Relaxed surfaces of CdAl4As4S (R3m)

Miller indices refer to the conventional cell with roughly a = 4.1 Å, c = 50.0 Å. A slab's termination, or an adsorbate's site, needn't be the most stable one. Unless it was free, the lattice is the bulk crystal's, which may come from another functional.

A (11-20) slab (24 Al, 24 As, 6 Cd and 6 S atoms), relaxed in r2SCAN:
60
Lattice="6.9789 0 0 2.3263 16.5496 0 0 0 24.4532" pbc="T T F"
As 2.277 13.846 6.94
S 4.689 1.176 6.988
As 2.245 4.143 6.981
As 6.915 7.393 7.003
As 4.61 10.65 7.001
Cd 9.107 16.329 7.526
Al 4.366 3.25 7.659
Al 2.043 6.45 7.692
Al 6.711 9.703 7.702
Al 4.388 12.965 7.682
Cd 3.54 0.078 9.01
Al 1.247 3.403 9.101
Al 5.902 6.683 9.127
Al 3.584 9.957 9.124
Al 8.254 13.232 9.094
S 1.21 1.129 9.186
As 3.574 7.489 9.246
As 8.235 10.761 9.249
As 5.922 14.044 9.216
As 5.899 4.214 9.25
S 4.698 1.125 11.146
As 2.372 4.183 11.179
As 7.035 7.471 11.193
As 4.725 10.759 11.182
As 2.399 14.011 11.173
Cd 0.076 0.053 11.271
Al 4.708 3.396 11.261
Al 2.388 6.661 11.258
Al 7.055 9.95 11.267
Al 4.742 13.242 11.253
Cd 3.566 0.053 13.183
Al 1.219 3.396 13.192
Al 5.877 6.661 13.195
Al 3.566 9.95 13.186
Al 8.231 13.242 13.2
S 1.209 1.125 13.307
As 5.862 4.183 13.275
As 3.546 7.471 13.26
As 8.214 10.759 13.271
As 5.889 14.011 13.28
As 2.409 4.214 15.203
As 7.063 7.489 15.207
As 4.745 10.761 15.205
As 2.433 14.044 15.237
S 4.699 1.129 15.267
Al 2.412 6.683 15.326
Al 7.073 9.957 15.33
Cd 0.051 0.078 15.443
Al 4.737 3.403 15.353
Al 4.765 13.232 15.359
Al 0.876 3.25 16.794
Al 5.532 6.45 16.761
Al 3.221 9.703 16.752
Al 7.877 12.965 16.771
Cd 5.617 16.329 16.927
S 1.2 1.176 17.465
As 5.734 4.143 17.473
As 3.426 7.393 17.45
As 8.099 10.65 17.452
As 5.766 13.846 17.514

A (0 1 -1 20) slab (24 Al, 24 As, 6 Cd and 6 S atoms), relaxed in r2SCAN with the first 20 atoms held:
60
Lattice="4.0293 0 0 0 28.5493 0 0 0 24.7965" pbc="T T F"
As 0 21.594 11.236
As 0 4.537 11.338
Al 2.015 8.811 11.327
As 0 10.225 11.308
Al 2.015 14.499 11.296
As 0 15.913 11.277
Al 2.015 20.188 11.267
Cd 2.015 25.934 11.317
Al 2.015 3.129 11.365
S 0 27.519 11.538
Al 0 5.968 13.35
As 2.015 7.382 13.331
Al 0 11.656 13.319
As 2.015 13.07 13.3
Al 0 17.345 13.289
As 2.015 18.75 13.258
Cd 0 23.09 13.339
Al 0 0.286 13.388
As 2.015 1.694 13.361
S 2.015 24.675 13.561
As 0 27.387 6.948
As 0 21.722 7.044
As 0 10.368 7.087
As 0 16.031 7.067
S 0 4.882 7.316
Al 2.015 14.884 7.736
Al 2.015 20.563 7.716
Al 2.015 26.242 7.678
Al 2.015 9.236 7.75
Cd 2.015 3.567 7.857
Cd 0 0.094 9.202
Al 0 11.619 9.232
Al 0 17.285 9.2
Al 0 22.968 9.173
As 2.015 24.395 9.226
Al 0 6.001 9.316
As 2.015 7.374 9.316
As 2.015 13.024 9.294
As 2.015 18.709 9.268
S 2.015 1.764 9.526
As 0 4.505 15.338
As 0 10.2 15.321
As 0 15.891 15.271
Al 2.015 3.089 15.438
Al 2.015 8.793 15.41
Al 2.015 14.502 15.361
As 0 27.376 15.37
Cd 2.015 20.053 15.539
Al 2.015 25.946 15.472
S 0 21.759 15.558
Al 0 0.692 16.914
Al 0 6.382 16.88
Al 0 12.096 16.853
Al 0 23.522 16.888
Cd 0 17.682 17.137
As 2.015 7.533 17.535
As 2.015 13.238 17.499
As 2.015 1.858 17.568
As 2.015 24.681 17.56
S 2.015 18.984 17.798

A (11-23) slab (48 Al, 48 As, 12 Cd and 12 S atoms), relaxed in r2SCAN with the first 44 atoms held:
120
Lattice="13.9579 0 0 -1.1632 16.6717 0 0 0 26.3793" pbc="T T F"
Cd 5.816 16.179 11.19
Cd 12.795 16.179 11.19
S 4.653 0.598 11.323
S 11.632 0.598 11.323
Al 4.653 2.852 11.597
Al 11.632 2.852 11.597
As 2.326 3.64 11.693
As 9.305 3.64 11.693
Al 2.326 6.091 11.991
Al 9.305 6.091 11.991
As 0 6.889 12.088
As 6.979 6.889 12.088
Al 0 9.339 12.387
Al 6.979 9.339 12.387
As 4.653 10.137 12.484
As 11.632 10.137 12.484
Al 4.653 12.589 12.782
Al 11.632 12.589 12.782
As 2.326 13.372 12.878
As 9.305 13.372 12.878
Cd 2.326 15.935 13.19
Cd 9.305 15.935 13.19
S 1.163 0.355 13.322
S 8.142 0.355 13.322
Al 1.163 2.609 13.597
Al 8.142 2.609 13.597
As 5.816 3.397 13.693
As 12.795 3.397 13.693
Al 5.816 5.847 13.991
Al 12.795 5.847 13.991
As 3.489 6.646 14.088
As 10.468 6.646 14.088
Al 3.489 9.096 14.387
Al 10.468 9.096 14.387
As 1.163 9.893 14.484
As 8.142 9.893 14.484
Al 1.163 12.345 14.782
Al 8.142 12.345 14.782
As 5.816 13.129 14.878
As 12.795 13.129 14.878
Cd 5.816 15.692 15.19
Cd 12.795 15.692 15.19
S 4.653 0.111 15.322
S 11.632 0.111 15.322
S 4.662 1.14 7.09
S 11.355 1.199 7.074
As 2.16 4.086 7.517
As 9.018 4.108 7.522
Cd 13.524 0.909 7.896
As -0.128 7.331 7.91
As 6.836 7.326 7.916
Al 4.281 3.022 8.008
Al 11.119 3.195 8.046
As 4.546 10.518 8.285
As 11.531 10.547 8.299
Al 1.97 6.296 8.463
Al 8.923 6.306 8.487
As 2.254 13.765 8.638
As 9.215 13.76 8.633
Al -0.319 9.543 8.872
Al 6.651 9.53 8.868
Cd 2.824 16.269 8.895
Al 4.329 12.739 9.203
Al 11.294 12.763 9.234
Cd 9.131 16.279 9.189
S 8.064 0.77 9.255
S 1.382 0.812 9.391
Al 8.127 2.976 9.558
Al 1.252 3.119 9.552
As 5.815 3.874 9.709
As 12.811 3.855 9.68
Al 5.842 6.327 9.934
Al 12.832 6.348 9.921
As 3.517 7.144 10.116
As 10.504 7.143 10.116
Al 3.53 9.606 10.324
Al 10.502 9.607 10.319
As 1.207 10.424 10.521
As 8.181 10.411 10.514
Al 1.251 12.913 10.686
Al 8.202 12.892 10.688
As 5.85 13.614 10.879
As 12.848 13.624 10.889
Al 11.653 2.369 15.639
Al 4.717 2.38 15.675
As 2.369 3.189 15.669
As 9.331 3.19 15.678
Al 2.377 5.644 16.059
Al 9.336 5.636 16.053
As 0.031 6.412 16.076
As 7.007 6.439 16.07
Al 0.04 8.853 16.441
Al 7.005 8.884 16.459
As 4.679 9.718 16.454
As 11.663 9.652 16.471
Al 11.642 12.088 16.822
As 2.376 12.796 16.919
As 9.314 12.861 16.924
Cd 2.259 15.321 16.885
Cd 8.875 15.378 16.855
Al 4.842 12.174 16.979
Al 7.774 2.06 17.114
Al 0.75 2.22 17.133
S 1.255 0.015 17.419
Al 5.48 5.228 17.48
Al 12.419 5.251 17.489
S 6.801 16.577 17.486
As 5.653 2.85 17.891
As 12.569 2.849 17.899
Al 3.208 8.447 17.862
Al 10.092 8.457 17.872
As 3.37 6.066 18.267
As 10.316 6.075 18.273
Al 0.826 11.558 18.304
Al 7.636 11.703 18.337
Cd -0.84 14.688 18.5
As 1.058 9.203 18.66
As 8.002 9.307 18.658
As 5.748 12.836 19.038
As 12.632 12.344 19.107
